Relaxed structures: amorphous Al55Si28Hf17 oxide

A learned potential made each cell by melting and quenching, and DFT then relaxed it at 0 K.

A cell of the glass, with its volume free (Al20Hf6O62Si10), relaxed in r2SCAN+rVV10:
98
Lattice="10.318 0 0 0 10.318 0 0 0 10.318" pbc="T T T"
O 2.737 1.854 0.129
O 5.784 6.639 0.081
Al 0.523 4.83 0.171
O 7.859 2.243 0.31
O 3.825 4.704 0.335
Hf 4.872 8.56 0.55
Si 3.226 6.167 0.635
O 2.707 9.362 0.555
O 8.722 6.825 1.034
O 9.498 4.31 1.124
O 1.617 5.975 1.085
Si 9.577 8.139 1.088
O 0.584 0.819 1.207
O 6.79 4.57 1.189
Si 8.011 3.573 1.257
O 8.772 9.453 1.719
O 4.651 0.08 1.848
Hf 2.783 0.635 1.809
O 3.919 7.094 1.808
O 6.435 8.512 1.774
O 1.38 3.433 2.208
O 0.445 8.188 2.188
O 3.798 2.386 2.626
Al 0.054 10.178 2.569
O 8.471 3.031 2.73
Si 7.386 9.383 2.694
Al 1.328 6.712 2.783
Al 10.098 3.922 2.928
O 6.931 0.606 2.972
Si 2.745 3.555 3.122
Al 5.254 1.353 3.171
O 3.195 5.092 3.193
O 1.676 10.132 3.357
O 0.164 5.615 3.496
Al 4.098 6.636 3.645
O 9.278 0.495 3.774
Al 7.948 1.838 3.934
O 2.448 7.445 3.94
O 6.204 2.703 3.968
O 5.681 5.778 4.082
O 7.666 8.616 4.14
O 4.6 0.484 4.513
O 10.074 3.08 4.489
O 5.046 8.092 4.504
O 2.343 3.003 4.609
Al 1.673 8.916 4.724
Al 6.751 7.067 4.771
Al 5.78 4.155 4.877
O 0.065 8.052 4.878
O 8.202 5.983 4.992
Al 9.964 6.264 5.167
Si 4.62 9.449 5.33
Si 1.006 3.35 5.431
Hf 9.147 9.67 5.492
O 8.182 1.605 5.711
O 4.307 4.304 5.8
O 3.033 9.346 5.835
O 0.717 10.219 5.875
O 0.802 4.889 6.013
O 6.966 3.954 6.243
O 6.563 7.084 6.594
O 5.51 9.658 6.695
O 1.149 2.502 6.84
Si 7.96 2.766 6.827
O 3.574 6.663 6.815
O 9.58 6.671 6.9
Hf 2.073 0.642 7.092
Si 3.854 5.106 7.093
O 8.2 9.398 7.124
Hf 7.881 5.659 7.218
O 9.161 3.768 7.353
Al 6.838 8.457 7.711
O 3.858 1.572 7.822
Al 0.627 4.246 7.807
O 2.532 4.415 7.885
Al 3.028 7.756 7.999
O 7.282 2.033 8.082
O 1.292 8.106 8.07
O 4.872 4.765 8.313
Al 4.842 10.299 8.263
O 3.191 9.536 8.352
Al 10.02 7.352 8.466
O 1.003 0.522 8.819
O 8.105 7.417 8.756
O 5.514 8.651 8.912
O 0.198 5.675 8.996
Hf 3.589 3.129 9.136
O 7.353 5.034 9.106
O 0.864 3.362 9.501
Al 1.571 9.247 9.5
O 5.855 0.559 9.616
Si 6.665 1.932 9.559
O 3.278 7.148 9.665
O 5.487 3.009 9.867
Al 5.69 4.848 10.004
O 10.264 8.491 9.983
Al 0.984 1.73 10.113
Al 7.504 6.478 10.169

A cell of the glass, with its volume free (Al20Hf6O62Si10), relaxed in r2SCAN+rVV10:
98
Lattice="10.6548 0 0 0 10.6548 0 0 0 10.6548" pbc="T T T"
O 0.453 9.975 0.229
Si 7.512 2.15 0.332
O 8.375 6.142 0.272
O 5.919 1.775 0.413
Al 1.454 0.841 0.622
O 1.448 7.135 0.633
Si 8.361 7.729 0.57
O 10.613 4.735 1.03
O 8.353 0.968 1.107
O 7.833 3.483 1.143
O 4.109 7.298 1.142
O 6.931 8.209 1.104
Al 8.83 4.86 1.329
Si 2.689 6.801 1.642
O 1.439 2.298 1.686
O 9.522 8.003 1.671
O 2.569 5.214 1.925
Al 1.299 4.028 1.964
Al 5.542 7.752 1.995
O 2.194 10.407 2.069
Hf 0.533 8.873 2.183
O 10.501 0.203 2.479
Si 8.964 0.772 2.568
O 4.616 0.968 2.689
Al 3.715 10.139 2.935
O 5.903 6.349 3.028
O 2.251 7.782 2.953
O 8.512 5.001 3.127
O 4.997 8.927 3.21
O 9.52 2.168 3.315
O 4.818 3.649 3.399
O 8.086 10.477 3.453
Hf 0.967 1.636 3.565
Si 4.448 2.153 3.734
O 0.963 3.738 3.687
Al 7.421 6.14 3.95
O 10.349 8.764 3.999
Al 8.646 3.495 4.073
Al 4.902 5.235 4.073
O 2.89 2.004 4.279
O 7.189 2.699 4.477
Al 8.446 9.173 4.512
O 8.453 7.361 4.578
O 3.277 5.544 4.728
O 0.871 6.331 4.704
O 3.318 9.818 4.702
Al 1.652 4.775 4.949
Hf 2.484 7.625 5.074
Al 5.052 9.168 5.143
O 5.07 1.622 5.229
O 6.37 5.401 5.185
Al 10.191 7.382 5.178
O 1.103 0.619 5.302
O 6.774 9.291 5.345
O 9.284 3.963 5.603
Si 6.549 2.14 5.813
O 4.413 7.641 5.828
Hf 3.099 0.873 6.114
O 1.034 8.579 6.138
O 9.122 9.675 6.158
O 1.141 3.921 6.4
O 7.306 1.076 6.68
Si 10.29 3.465 6.739
O 10.01 6.733 6.811
Al 7.502 10.026 6.807
O 4.59 10.183 6.808
O 6.175 3.366 6.888
Al 6.54 5.165 6.902
Hf 0.229 10.415 6.946
O 10.205 1.868 7.128
O 3.329 2.718 7.072
O 2.358 6.729 7.161
Al 4.054 6.944 7.482
O 4.867 5.369 7.6
Al 4.645 3.623 7.735
Al 0.794 7.362 7.693
O 1.969 0.652 7.752
O 7.659 5.823 7.934
O 9.816 3.999 8.214
Al 9.333 5.753 8.155
O 6.722 9.349 8.161
Si 5.143 9.578 8.283
O 0.517 8.92 8.496
O 4.373 8.207 8.603
O 9.641 0.112 8.71
Al 9.661 1.935 8.895
Hf 2.21 2.59 8.94
O 0.064 6.385 9.087
O 4.865 0.109 9.349
O 4.423 2.858 9.279
O 8.071 2.217 9.494
Si 10.164 9.526 9.63
O 1.934 4.364 9.707
O 0.549 1.863 9.868
O 8.912 8.582 9.942
Si 4.651 1.475 10.145
Al 0.896 5.636 10.392
O 3.028 1.367 10.509

A cell of the glass, with its volume free (Al20Hf6O62Si10), relaxed in r2SCAN+rVV10:
98
Lattice="10.5045 0 0 0 10.5045 0 0 0 10.5045" pbc="T T T"
O 0.599 2.314 0.135
Hf 4.062 3.487 0.057
Si 8.538 5.921 0.421
O 8.923 0.771 0.617
O 2.177 4.794 0.623
O 5.61 1.797 0.77
O 9.052 4.47 0.833
O 2.091 8.644 1.077
Si 10.258 1.483 1.175
O 5.334 6.704 1.452
Al 3.728 7.645 1.639
O 0.797 0.435 1.815
O 8.112 6.625 1.886
O 10.048 8.682 1.999
Si 0.984 9.358 2.046
O 4.196 3.634 2.216
Si 5.565 1.085 2.279
O 6.853 4.33 2.343
Al 1.749 5.171 2.293
O 6.259 10.175 2.272
O 9.618 2.352 2.405
Al 8.582 3.836 2.401
O 3.924 1.038 2.54
Al 6.469 6.133 2.642
Al 9.538 7.254 2.745
O 0.245 5.961 2.804
O 2.853 6.5 2.773
O 4.108 8.741 3.086
O 1.557 3.559 3.222
O 6.223 2.189 3.269
Al 3.021 2.493 3.357
Si 5.481 3.679 3.362
O 1.675 9.272 3.499
Al 5.946 9.16 3.683
O 6.311 7.437 3.803
Al 3.367 10.31 3.809
Al 0.033 2.697 3.916
O 9.404 4.134 4.017
O 5.69 5.11 4.158
O 2.216 1.191 4.257
O 4.237 3.092 4.549
O 9.215 7.051 4.466
Hf 2.696 7.641 4.547
Al 10.26 5.616 4.638
O 7.431 9.49 4.705
O 5.023 10.371 4.775
O 10.216 1.382 4.998
O 1.392 6.275 5.232
Al 5.768 6.525 5.245
Al 1.16 0.13 5.335
O 2.775 9.593 5.501
O 4.169 7.055 5.615
O 0.037 9.242 5.648
Al 6.833 0.174 5.883
Hf 8.779 8.503 5.9
O 6.663 1.882 6.046
Si 3.906 3.098 6.211
O 2.504 3.891 6.342
O 7.077 6.841 6.319
O 10.297 4.942 6.384
Al 4.106 10.333 6.48
O 3.798 1.567 6.73
Al 1.625 5.329 6.733
Al 9.72 1.081 6.773
O 5.155 3.972 6.843
O 8.411 10.381 6.784
O 1.053 0.949 6.976
O 8.921 2.677 7.096
O 5.789 9.971 7.114
Si 9.474 4.125 7.543
Hf 6.689 2.964 7.569
O 7.959 4.749 7.847
O 8.918 7.462 7.845
O 3.608 9.181 7.904
Al 7.354 6.499 8.029
O 1.841 5.962 8.327
Al 5.279 9.008 8.457
O 5.908 7.417 8.618
O 9.901 0.881 8.693
O 0.053 3.972 8.722
Hf 1.379 1.659 8.858
O 0.557 8.648 8.94
O 5.206 2.334 8.994
O 7.359 1.21 9.15
O 2.617 3.257 9.17
Si 9.616 8.065 9.199
Al 1.523 4.689 9.476
Hf 2.43 8.847 9.482
Si 8.703 0.338 9.59
O 8.545 9.232 9.62
O 2.393 0.289 9.731
Si 5.848 1.084 9.809
O 5.404 10.079 9.842
O 4.91 4.952 9.855
O 7.282 6.098 9.943
Al 5.412 6.598 10.162
O 9.728 6.83 10.275
O 3.915 7.672 10.304

A cell of the glass, with its volume free (Al20Hf7O64Si10), relaxed in r2SCAN+rVV10:
101
Lattice="10.5918 0 0 0 10.5918 0 0 0 10.5918" pbc="T T T"
O 6.016 4.18 0.048
O 3.361 4.909 0.145
Al 1.53 4.421 0.187
O 6.114 7.718 0.249
Al 6.891 0.799 0.304
Al 9.597 2.671 0.391
O 8.472 7.253 0.409
Al 0.16 10.118 0.49
Hf 3.613 0.472 0.633
Si 4.52 3.835 0.63
O 0.757 5.934 0.715
Al 9.601 5.887 0.71
O 7.691 9.884 0.655
Si 7.396 8.343 1.013
O 9.945 0.984 1.244
Si 2.147 8.178 1.184
O 9.275 4.12 1.445
O 0.733 8.863 1.52
O 5.566 0.675 1.636
O 3.392 9.187 1.723
O 2.646 1.37 2.046
O 1.568 4.122 2.174
O 4.494 3.729 2.261
O 2.442 7.044 2.358
Al 1.024 5.857 2.55
O 9.81 6.328 2.511
O 7.534 8.108 2.668
Si 9.574 1.129 2.836
O 8.397 2.244 2.856
Si 8.568 3.877 2.932
O 7.156 4.611 2.905
Al 3.862 8.041 3.143
O 5.167 6.82 3.186
Hf 2.36 2.732 3.326
Al 5.414 0.373 3.384
O 8.982 10.399 3.496
O 0.309 1.689 3.645
Al 8.697 7.062 3.555
O 5.16 9.256 3.724
Hf 5.392 4.869 3.802
Al 6.348 7.963 4.113
O 4.071 1.212 4.199
O 9.432 4.185 4.252
O 1.063 5.832 4.348
O 3.386 4.196 4.401
O 6.617 0.905 4.629
O 7.405 6.584 4.743
O 3.152 7.759 4.801
O 9.657 7.632 4.929
O 0.616 9.806 4.99
Al 8.034 10.479 4.954
Al 0.448 0.896 5.254
O 5.963 3.695 5.446
Al 10.419 5.036 5.388
O 7.379 8.922 5.429
O 2.019 1.69 5.47
Hf 2.769 5.671 5.524
O 4.853 5.958 5.561
Si 3.435 0.89 5.666
Si 0.067 8.555 5.776
O 9.313 1.005 5.862
Al 6.062 2.036 5.912
O 3.129 9.986 6.166
O 1.171 4.344 6.299
Al 8.196 7.329 6.273
Si 2.86 8.418 6.262
O 1.317 7.808 6.463
O 9.359 5.753 6.645
O 4.58 1.398 6.696
O 9.601 8.84 7.047
O 7.259 1.953 7.141
Hf 5.507 4.936 7.18
Si 8.815 1.727 7.301
O 3.398 4.866 7.324
O 3.506 7.597 7.458
O 9.635 3.065 7.64
O 0.775 0.04 7.706
Al 1.949 3.865 7.793
O 7.332 7.046 7.787
Al 9.046 4.7 8.042
O 2.504 2.272 8.206
O 5.167 3.274 8.239
O 7.29 4.423 8.27
Si 10.006 9.902 8.268
O 8.933 0.519 8.371
Al 4.364 1.764 8.637
Al 1.94 0.718 8.822
O 5.151 6.033 8.894
O 1.578 5.075 9.005
O 3.615 0.209 9.132
Hf 3.197 6.362 9.091
Al 6.633 3.023 9.336
O 5.945 1.289 9.508
Hf 7.05 6.317 9.598
O 9.045 5.344 9.67
O 10.115 9.27 9.702
O 0.519 3.061 10.307
O 2.547 7.802 10.268
O 7.983 2.235 10.415
O 1.595 0.308 10.481
O 3.96 2.427 10.56

A cell of the glass, with its volume free (Al20Hf6O64Si11), relaxed in r2SCAN+rVV10:
101
Lattice="10.6785 0 0 0 10.6785 0 0 0 10.6785" pbc="T T T"
Si 0.117 4.204 0.102
Hf 3.434 4.163 0.351
O 9.65 5.196 0.522
O 10.284 7.893 0.483
O 4.395 8.697 0.496
Si 3.544 1.068 0.862
O 7.582 2.115 0.933
O 1.477 4.24 0.901
O 4.274 5.731 0.923
Hf 8.338 6.461 1.205
Al 3.698 7.277 1.298
Al 9.256 1.971 1.415
O 9.206 0.043 1.538
O 3.739 2.53 1.472
O 6.561 10.204 1.638
O 2.012 7.244 1.701
Si 0.476 7.629 1.812
O 7.178 5.263 2.082
O 8.077 8.217 2.061
Al 5.101 9.397 2.095
O 3.654 10.628 2.094
Si 7.989 9.804 2.185
O 0.186 1.548 2.474
O 10.27 6.531 2.715
O 4.665 7.74 2.712
O 9.008 3.251 2.775
O 0.475 8.973 2.79
Al 10.359 10.592 3.015
Al 7.362 3.916 3.158
O 6.157 2.674 3.468
O 8.562 10.1 3.761
Hf 0.04 2.933 3.926
O 5.276 9.921 3.889
Al 3.654 10.639 3.882
O 3.967 4.12 3.969
O 1.409 4.764 4.151
Si 4.819 2.785 4.337
Al 0.043 5.894 4.28
O 2.9 9.035 4.257
O 3.799 1.55 4.398
Al 4.164 7.69 4.356
Al 1.194 8.882 4.502
O 0.432 10.406 4.698
O 7.325 4.722 4.798
O 9.522 1.648 4.934
Si 2.875 4.81 4.936
O 9.822 4.605 5.114
O 3.324 6.355 5.084
O 1.298 2.183 5.229
O 0.399 7.391 5.19
Al 8.551 0.242 5.312
O 5.566 7.885 5.494
Al 5.694 9.693 5.547
O 6.886 0.297 5.914
O 5.29 2.917 5.938
Si 8.381 4.391 5.929
Al 0.21 0.901 6.083
O 2.862 3.967 6.369
O 4.232 10.03 6.417
Al 6.58 1.928 6.602
O 8.065 2.896 6.63
O 1.9 8.63 6.676
Si 0.772 7.44 6.839
O 9.47 10.6 6.794
Al 1.865 2.46 6.906
Al 5.462 6.939 7.016
O 1.339 5.956 7.14
O 1.59 0.6 7.168
O 0.081 2.526 7.392
O 8.62 5.13 7.377
Si 3.347 9.063 7.361
O 5.648 5.281 7.649
O 7.079 7.348 7.685
O 4.096 7.694 7.752
O 10.255 7.853 7.769
Hf 4.397 3.517 7.91
O 5.787 1.915 8.117
O 2.882 2.266 8.362
Hf 9.287 3.15 8.531
Al 7.249 5.519 8.527
Al 9.378 10.556 8.57
Si 1.576 5.695 8.748
O 3.219 9.863 8.795
Al 1.912 0.487 8.939
O 8.435 1.347 8.956
O 2.951 4.9 9.066
Si 7.35 8.216 9.054
O 6.176 9.295 9.136
O 0.349 4.607 9.167
O 0.333 10.145 9.225
O 8.716 9.053 9.274
O 7.536 3.94 9.35
O 1.417 7.138 9.44
Al 0.004 8.338 9.467
Al 4.685 9.76 9.841
O 4.976 3.503 9.883
Hf 6.519 2.19 10.041
O 7.46 6.8 9.973
O 4.863 0.716 10.548
O 2.238 0.857 10.644
O 10.084 2.733 10.592

A cell of the glass, with its volume free (Al20Hf6O62Si10), relaxed in r2SCAN+rVV10:
98
Lattice="10.5001 0 0 0 10.5001 0 0 0 10.5001" pbc="T T T"
O 6.424 1.777 0.032
O 8.156 7.519 0.076
O 5.731 6.379 0.223
O 3.239 5.443 0.451
O 8.968 10.177 0.515
O 4.289 0.266 0.696
Al 2.602 3.743 0.667
O 8.727 2.356 0.8
Si 9.728 1.044 0.888
Si 5.783 0.733 1.007
Al 2.167 8.414 1.075
Si 4.456 6.234 1.162
Al 8.282 3.989 1.346
Al 8.12 8.884 1.267
O 6.43 9.681 1.394
O 3.903 7.829 1.464
O 1.416 3.832 1.977
O 3.684 3.084 2.116
O 9.472 4.877 2.149
O 6.811 4.333 2.166
Al 5.204 8.715 2.346
O 9.983 0.935 2.48
O 5.839 1.503 2.58
Al 5.319 3.427 2.609
O 4.671 5.504 2.573
O 1.034 6.485 2.568
O 1.648 9.116 2.596
Si 0.463 4.98 2.65
O 8.841 8.362 2.797
O 6.202 7.489 3.111
Al 2.376 3.103 3.434
Al 6.236 5.581 3.493
O 4.451 9.959 3.493
O 1.712 1.44 3.622
Hf 0.154 7.931 3.71
Si 0.101 1.159 3.931
Si 5.704 0.537 3.954
O 0.773 4.198 4.134
O 6.923 10.036 4.077
O 5.707 3.951 4.221
Hf 2.493 9.913 4.351
Hf 7.61 8.219 4.568
O 10.057 6.263 4.659
O 0.341 10.193 4.693
O 7.38 6.05 4.813
O 9.735 2.087 4.884
O 1.745 8.084 4.95
O 3.166 3.394 4.959
O 5.374 1.42 5.246
Si 0.255 5.074 5.445
O 9.367 8.387 5.524
Al 5.493 3.315 5.804
O 2.841 0.665 5.887
O 3.786 8.609 6.057
O 6.467 8.03 6.199
O 4.763 5.154 6.329
O 1.558 5.419 6.319
O 8.333 0.112 6.419
O 7.207 3.509 6.392
O 9.58 4.419 6.383
Al 9.993 9.808 6.43
Hf 7.782 5.377 6.634
Al 2.213 7.917 6.623
Hf 8.979 2.203 6.825
Hf 2.876 3.921 6.816
Al 4.296 0.972 6.923
Si 5.147 8.54 6.931
O 10.482 0.847 7.213
O 4.541 2.688 7.196
O 1.299 9.365 7.239
Al 1.726 0.744 7.316
O 5.467 10.136 7.299
O 1.62 2.608 7.659
Al 7.192 10.482 7.72
Si 4.829 5.789 7.828
O 4.792 7.42 8.059
O 7.443 1.62 8.217
O 1.983 7.19 8.182
O 3.205 0.514 8.32
O 6.299 5.313 8.293
O 8.317 6.586 8.323
O 3.487 5.155 8.479
O 9.491 2.927 8.677
O 9.953 8.677 8.703
O 7.373 9.101 8.714
Si 8.535 8.056 9.034
Al 1.167 8.548 9.064
Al 0.747 2.82 9.279
Al 2.094 5.937 9.522
Al 7.877 2.594 9.644
O 1.237 4.431 9.848
Al 7.156 5.942 9.783
Al 2.997 0.662 10.067
O 2.643 2.357 10.158
O 7.789 4.361 10.19
O 2.051 9.637 10.247
O 0.387 1.402 10.353
O 1.355 7.311 10.479
